Relaxed surfaces of TbCrSi (P4/nmm)

Miller indices refer to the conventional cell with roughly a = 4.0 Å, c = 7.0 Å. A slab's termination, or an adsorbate's site, needn't be the most stable one. Unless it was free, the lattice is the bulk crystal's, which may come from another functional.

A (001) slab (4 Cr, 4 Si and 4 Tb atoms), relaxed in PBEsol:
12
Lattice="3.8403 0 0 0 3.8403 0 0 0 27.7578" pbc="T T F"
Tb 0 1.92 7.78
Si 1.92 0 8.699
Cr 0 0 10.205
Cr 1.92 1.92 10.205
Si 0 1.92 11.748
Tb 1.92 0 12.729
Tb 0 1.92 15.029
Si 1.92 0 16.01
Cr 0 0 17.553
Cr 1.92 1.92 17.553
Si 0 1.92 19.059
Tb 1.92 0 19.977
